Relaxed structures from a DFT study of MoOCl3 adsorbed on Mo(321)

They can include metastable forms and reference structures, such as a clean host or a free molecule. Learned potentials proposed many of the starting structures, and made any amorphous part.

A slab (Cl3Mo67O), relaxed in rev-vdW-DF2 with the first 30 atoms held:
71
Lattice="9.9571 0 0 -1.9914 11.1768 0 0 0 25" pbc="T T F"
Mo 0 0 6
Mo 7.966 1.863 6
Mo 5.974 3.726 6
Mo 3.983 5.588 6
Mo 1.991 7.451 6
Mo 0 9.314 6
Mo 2.987 0.532 6.841
Mo 0.996 2.395 6.841
Mo 8.961 4.258 6.841
Mo 6.97 6.121 6.841
Mo 4.978 7.983 6.841
Mo 2.987 9.846 6.841
Mo 5.974 1.065 7.683
Mo 3.983 2.927 7.683
Mo 1.991 4.79 7.683
Mo 0 6.653 7.683
Mo 7.966 8.516 7.683
Mo 5.974 10.379 7.683
Mo 8.961 1.597 8.525
Mo 6.97 3.46 8.525
Mo 4.978 5.322 8.525
Mo 2.987 7.185 8.525
Mo 0.996 9.048 8.525
Mo -0.996 10.911 8.525
Mo 3.983 0.266 9.366
Mo 1.991 2.129 9.366
Mo 0 3.992 9.366
Mo 7.966 5.854 9.366
Mo 5.974 7.717 9.366
Mo 3.983 9.58 9.366
Mo 6.982 0.791 10.198
Mo 4.992 2.66 10.217
Mo 3.013 4.522 10.219
Mo 1.023 6.382 10.216
Mo -0.969 8.25 10.209
Mo 6.989 10.099 10.202
Mo 0.039 1.319 11.066
Mo 7.999 3.164 11.055
Mo 6.014 5.026 11.068
Mo 4.036 6.892 11.068
Mo 2.039 8.758 11.076
Mo 0.03 10.646 11.079
Mo 2.991 1.859 11.865
Mo 1.046 3.701 11.906
Mo -0.953 5.577 11.899
Mo 7.013 7.42 11.89
Mo 4.989 9.288 11.923
Mo 2.995 11.171 11.889
Mo 7.97 0.501 12.7
Mo 7.996 9.82 12.743
Mo 5.946 2.337 12.756
Mo 4.007 4.23 12.777
Mo 2.025 6.119 12.776
Mo 0.032 7.976 12.754
Mo 8.954 2.934 13.483
Mo 6.937 4.846 13.514
Mo 4.993 6.648 13.494
Mo 2.971 8.523 13.481
Mo 1.013 10.443 13.479
Mo 0.955 1.058 13.643
Mo 2.014 3.435 14.204
Mo -0.018 5.357 14.203
Mo 7.957 7.214 14.239
Mo 4.004 1.596 14.325
Mo 6.041 9.039 14.276
Mo 3.923 10.884 14.359
Mo 7.901 1.239 15.193
O 5.569 10.433 15.582
Cl 8.089 3.706 15.75
Cl 0.24 0.871 16.053
Cl 5.509 1.28 16.335

A slab (Cl3Mo67O), relaxed in rev-vdW-DF2 with the first 30 atoms held:
71
Lattice="9.9571 0 0 -1.9914 11.1768 0 0 0 25" pbc="T T F"
Mo 0 0 6
Mo 7.966 1.863 6
Mo 5.974 3.726 6
Mo 3.983 5.588 6
Mo 1.991 7.451 6
Mo 0 9.314 6
Mo 2.987 0.532 6.841
Mo 0.996 2.395 6.841
Mo 8.961 4.258 6.841
Mo 6.97 6.121 6.841
Mo 4.978 7.983 6.841
Mo 2.987 9.846 6.841
Mo 5.974 1.065 7.683
Mo 3.983 2.927 7.683
Mo 1.991 4.79 7.683
Mo 0 6.653 7.683
Mo 7.966 8.516 7.683
Mo 5.974 10.379 7.683
Mo 8.961 1.597 8.525
Mo 6.97 3.46 8.525
Mo 4.978 5.322 8.525
Mo 2.987 7.185 8.525
Mo 0.996 9.048 8.525
Mo -0.996 10.911 8.525
Mo 3.983 0.266 9.366
Mo 1.991 2.129 9.366
Mo 0 3.992 9.366
Mo 7.966 5.854 9.366
Mo 5.974 7.717 9.366
Mo 3.983 9.58 9.366
Mo 6.97 0.794 10.197
Mo 4.994 2.654 10.227
Mo 3.017 4.521 10.23
Mo 1.022 6.393 10.198
Mo -0.983 8.245 10.208
Mo 6.997 10.096 10.195
Mo 0.041 1.312 11.053
Mo 8.008 3.162 11.062
Mo 6.021 5.012 11.098
Mo 4.04 6.887 11.069
Mo 2.031 8.762 11.057
Mo 0.035 10.639 11.073
Mo 4.998 0.003 11.889
Mo 3.006 1.866 11.907
Mo 1.048 3.729 11.876
Mo -0.959 5.573 11.902
Mo 7 7.435 11.904
Mo 4.998 9.269 11.896
Mo 7.997 0.446 12.662
Mo 0.027 7.968 12.747
Mo 5.987 2.36 12.841
Mo 4.006 4.219 12.793
Mo 2.04 6.12 12.75
Mo 7.999 9.824 12.767
Mo 8.985 2.965 13.504
Mo 4.992 6.664 13.503
Mo 2.971 8.525 13.489
Mo 0.983 10.358 13.461
Mo 0.949 1.061 13.577
Mo 6.962 4.868 13.573
Mo 1.897 3.569 14.241
Mo 0.031 5.364 14.232
Mo 7.949 7.164 14.245
Mo 3.901 10.858 14.243
Mo 3.866 1.48 14.343
Mo 6.085 9.04 14.324
O 7.176 3.015 14.568
Mo 7.876 1.103 15.039
Cl 1.891 1.73 15.944
Cl 5.493 1.032 16.302
Cl 6.66 10.374 16.378

A slab (Cl3Mo67O), relaxed in rev-vdW-DF2 with the first 30 atoms held:
71
Lattice="9.9571 0 0 -1.9914 11.1768 0 0 0 25" pbc="T T F"
Mo 0 0 6
Mo 7.966 1.863 6
Mo 5.974 3.726 6
Mo 3.983 5.588 6
Mo 1.991 7.451 6
Mo 0 9.314 6
Mo 2.987 0.532 6.841
Mo 0.996 2.395 6.841
Mo 8.961 4.258 6.841
Mo 6.97 6.121 6.841
Mo 4.978 7.983 6.841
Mo 2.987 9.846 6.841
Mo 5.974 1.065 7.683
Mo 3.983 2.927 7.683
Mo 1.991 4.79 7.683
Mo 0 6.653 7.683
Mo 7.966 8.516 7.683
Mo 5.974 10.379 7.683
Mo 8.961 1.597 8.525
Mo 6.97 3.46 8.525
Mo 4.978 5.322 8.525
Mo 2.987 7.185 8.525
Mo 0.996 9.048 8.525
Mo -0.996 10.911 8.525
Mo 3.983 0.266 9.366
Mo 1.991 2.129 9.366
Mo 0 3.992 9.366
Mo 7.966 5.854 9.366
Mo 5.974 7.717 9.366
Mo 3.983 9.58 9.366
Mo 7 0.795 10.229
Mo 5.004 2.668 10.198
Mo 3 4.519 10.208
Mo 1.023 6.37 10.194
Mo -0.995 8.245 10.197
Mo 6.986 10.105 10.227
Mo 0.046 1.287 11.098
Mo 8.023 3.161 11.069
Mo 6.014 5.037 11.057
Mo 4.018 6.913 11.073
Mo 2.033 8.763 11.054
Mo 0.043 10.613 11.062
Mo 5.031 0.004 11.876
Mo 3.023 1.847 11.902
Mo 1.026 3.709 11.904
Mo -0.976 5.543 11.895
Mo 6.99 7.454 11.888
Mo 4.998 9.317 11.908
Mo 4.01 4.242 12.746
Mo 0.031 7.896 12.662
Mo 7.989 0.494 12.793
Mo 6.023 2.395 12.75
Mo 2.025 6.098 12.766
Mo 7.979 9.811 12.841
Mo 8.975 2.938 13.503
Mo 6.953 4.8 13.489
Mo 4.966 6.633 13.461
Mo 1.019 10.416 13.504
Mo 0.987 1.142 13.573
Mo 2.94 8.512 13.577
Mo 4.014 1.639 14.232
Mo 1.973 3.437 14.246
Mo 7.884 7.132 14.243
Mo 3.888 11.02 14.24
Mo 0.109 5.314 14.323
Mo 5.859 8.932 14.343
O -0.788 10.466 14.57
Mo -0.091 8.554 15.038
Cl 3.888 9.183 15.946
Cl 7.479 8.479 16.304
Cl 0.68 6.646 16.379

A slab (Cl3Mo67O), relaxed in rev-vdW-DF2 with the first 30 atoms held:
71
Lattice="9.9571 0 0 -1.9914 11.1768 0 0 0 25" pbc="T T F"
Mo 0 0 6
Mo 7.966 1.863 6
Mo 5.974 3.726 6
Mo 3.983 5.588 6
Mo 1.991 7.451 6
Mo 0 9.314 6
Mo 2.987 0.532 6.841
Mo 0.996 2.395 6.841
Mo 8.961 4.258 6.841
Mo 6.97 6.121 6.841
Mo 4.978 7.983 6.841
Mo 2.987 9.846 6.841
Mo 5.974 1.065 7.683
Mo 3.983 2.927 7.683
Mo 1.991 4.79 7.683
Mo 0 6.653 7.683
Mo 7.966 8.516 7.683
Mo 5.974 10.379 7.683
Mo 8.961 1.597 8.525
Mo 6.97 3.46 8.525
Mo 4.978 5.322 8.525
Mo 2.987 7.185 8.525
Mo 0.996 9.048 8.525
Mo -0.996 10.911 8.525
Mo 3.983 0.266 9.366
Mo 1.991 2.129 9.366
Mo 0 3.992 9.366
Mo 7.966 5.854 9.366
Mo 5.974 7.717 9.366
Mo 3.983 9.58 9.366
Mo 6.997 0.793 10.217
Mo 5.009 2.654 10.223
Mo 3.012 4.515 10.209
Mo 1.02 6.389 10.21
Mo -0.968 8.237 10.201
Mo 6.978 10.114 10.2
Mo 0.035 1.298 11.068
Mo 8.007 3.156 11.08
Mo 6.027 5.022 11.059
Mo 4.02 6.891 11.068
Mo 2.024 8.783 11.086
Mo 0.054 10.639 11.066
Mo 3.044 1.844 11.908
Mo 1.037 3.722 11.898
Mo -0.958 5.576 11.905
Mo 6.99 7.407 11.897
Mo 4.98 9.3 11.863
Mo 3.031 11.173 11.911
Mo 8.008 9.782 12.677
Mo 8.012 0.488 12.849
Mo 6.012 2.373 12.782
Mo 4.007 4.261 12.772
Mo 2.013 6.115 12.752
Mo 0.033 7.959 12.759
Mo 1.016 1.105 13.484
Mo 8.954 3.019 13.513
Mo 6.967 4.82 13.504
Mo 4.952 6.614 13.48
Mo 2.995 8.555 13.481
Mo 0.959 10.359 13.657
Mo 4.015 1.579 14.223
Mo 1.98 3.507 14.207
Mo -0.03 5.378 14.251
Mo 7.96 7.16 14.301
Mo 5.948 8.973 14.251
Mo 3.91 10.933 14.287
O 5.904 10.938 14.986
Mo 7.949 10.506 15.059
Cl 0.088 1.871 15.732
Cl 0.218 10.188 16.049
Cl 7.198 8.249 16.409

A slab (Cl3Mo67O), relaxed in rev-vdW-DF2 with the first 30 atoms held:
71
Lattice="9.9571 0 0 -1.9914 11.1768 0 0 0 25" pbc="T T F"
Mo 0 0 6
Mo 7.966 1.863 6
Mo 5.974 3.726 6
Mo 3.983 5.588 6
Mo 1.991 7.451 6
Mo 0 9.314 6
Mo 2.987 0.532 6.841
Mo 0.996 2.395 6.841
Mo 8.961 4.258 6.841
Mo 6.97 6.121 6.841
Mo 4.978 7.983 6.841
Mo 2.987 9.846 6.841
Mo 5.974 1.065 7.683
Mo 3.983 2.927 7.683
Mo 1.991 4.79 7.683
Mo 0 6.653 7.683
Mo 7.966 8.516 7.683
Mo 5.974 10.379 7.683
Mo 8.961 1.597 8.525
Mo 6.97 3.46 8.525
Mo 4.978 5.322 8.525
Mo 2.987 7.185 8.525
Mo 0.996 9.048 8.525
Mo -0.996 10.911 8.525
Mo 3.983 0.266 9.366
Mo 1.991 2.129 9.366
Mo 0 3.992 9.366
Mo 7.966 5.854 9.366
Mo 5.974 7.717 9.366
Mo 3.983 9.58 9.366
Mo 6.987 0.799 10.207
Mo 4.994 2.66 10.193
Mo 3.001 4.533 10.231
Mo 1.016 6.38 10.222
Mo -0.966 8.24 10.225
Mo 6.993 10.104 10.205
Mo 0.035 1.303 11.055
Mo 7.994 3.185 11.068
Mo 6.019 5.045 11.09
Mo 4.026 6.9 11.078
Mo 2.038 8.755 11.085
Mo 0.052 10.618 11.052
Mo 5.018 0.02 11.878
Mo 3.016 1.837 11.904
Mo 0.979 3.722 11.85
Mo -0.942 5.571 11.9
Mo 7.019 7.426 11.9
Mo 5.023 9.271 11.919
Mo 7.971 0.512 12.741
Mo 4.009 4.204 12.703
Mo 5.986 2.393 12.767
Mo 0.011 7.954 12.762
Mo 7.992 9.851 12.763
Mo 2 6.087 12.856
Mo 0.927 1.017 13.445
Mo 8.949 2.953 13.475
Mo 6.975 4.765 13.54
Mo 2.953 8.722 13.535
Mo 0.985 10.423 13.501
Mo 4.93 6.598 13.589
Mo 1.975 3.358 14.238
Mo 7.949 7.192 14.191
Mo 6.016 9.067 14.206
Mo 3.981 10.94 14.244
Mo 4.004 1.526 14.297
Mo 0.064 5.268 14.368
O 3.139 7.036 14.605
Mo 3.175 5.182 15.341
Cl 5.641 5.19 15.747
Cl 3.217 2.822 16.378
Cl 1.073 5.944 16.49
